Relaxed structures: La2SnO

The outermost plane of La on both faces of a (001) film of La2SnO was replaced by Y, Pr or Lu. The film has 8 atoms in its cell. They relaxed, at the in-plane lattice that an earlier step gave it.

A (001) film of La2SnO, about 9 Å thick (on the ordered crystal's own axes), relaxed in PBEsol:
8
Lattice="4.7136 0 0 0 4.7136 0 0 0 19.248" pbc="T T F"
La 0 2.357 6.563
Sn 2.357 0 6.916
O 0 2.357 8.817
La 0 0 9.624
La 2.357 2.357 9.624
O 2.357 0 10.431
Sn 0 2.357 12.332
La 2.357 0 12.685

A (001) film of La2SnO, about 9 Å thick (on the ordered crystal's own axes), relaxed in r2SCAN:
8
Lattice="4.7136 0 0 0 4.7136 0 0 0 19.248" pbc="T T F"
La 0 2.357 6.507
Sn 2.357 0 6.869
O 0 2.357 8.802
La 0 0 9.624
La 2.357 2.357 9.624
O 2.357 0 10.446
Sn 0 2.357 12.379
La 2.357 0 12.741

A (001) film of La2SnO, about 9 Å thick (on the ordered crystal's own axes), with Y for the outermost La, relaxed in PBEsol:
8
Lattice="4.7136 0 0 0 4.7136 0 0 0 19.1218" pbc="T T F"
Y 0 2.357 6.638
Sn 2.357 0 6.813
O 0 2.357 8.744
La 0 0 9.561
La 2.357 2.357 9.561
O 2.357 0 10.378
Sn 0 2.357 12.309
Y 2.357 0 12.483

A (001) film of La2SnO, about 9 Å thick (on the ordered crystal's own axes), with Y for the outermost La, relaxed in r2SCAN:
8
Lattice="4.7136 0 0 0 4.7136 0 0 0 19.1218" pbc="T T F"
Y 0 2.357 6.59
Sn 2.357 0 6.768
O 0 2.357 8.719
La 0 0 9.561
La 2.357 2.357 9.561
O 2.357 0 10.403
Sn 0 2.357 12.354
Y 2.357 0 12.531

A (001) film of La2SnO, about 9 Å thick (on the ordered crystal's own axes), with Pr for the outermost La, spin-polarized, relaxed in PBEsol:
8
Lattice="4.7136 0 0 0 4.7136 0 0 0 19.1218" pbc="T T F"
Pr 0 2.357 6.548
Sn 2.357 0 6.861
O 0 2.357 8.743
La 0 0 9.561
La 2.357 2.357 9.561
O 2.357 0 10.378
Sn 0 2.357 12.261
Pr 2.357 0 12.573

A (001) film of La2SnO, about 9 Å thick (on the ordered crystal's own axes), with Pr for the outermost La, spin-polarized, relaxed in r2SCAN:
8
Lattice="4.7136 0 0 0 4.7136 0 0 0 19.1218" pbc="T T F"
Pr 0 2.357 6.46
Sn 2.357 0 6.802
O 0 2.357 8.729
La 0 0 9.561
La 2.357 2.357 9.561
O 2.357 0 10.393
Sn 0 2.357 12.32
Pr 2.357 0 12.662

A (001) film of La2SnO, about 9 Å thick (on the ordered crystal's own axes), with Lu for the outermost La, relaxed in PBEsol:
8
Lattice="4.7136 0 0 0 4.7136 0 0 0 19.1218" pbc="T T F"
Lu 0 2.357 6.679
Sn 2.357 0 6.812
O 0 2.357 8.727
La 0 0 9.561
La 2.357 2.357 9.561
O 2.357 0 10.394
Sn 0 2.357 12.31
Lu 2.357 0 12.443

A (001) film of La2SnO, about 9 Å thick (on the ordered crystal's own axes), with Lu for the outermost La, relaxed in r2SCAN:
8
Lattice="4.7136 0 0 0 4.7136 0 0 0 19.1218" pbc="T T F"
Lu 0 2.357 6.638
Sn 2.357 0 6.77
O 0 2.357 8.7
La 0 0 9.561
La 2.357 2.357 9.561
O 2.357 0 10.422
Sn 0 2.357 12.352
Lu 2.357 0 12.484
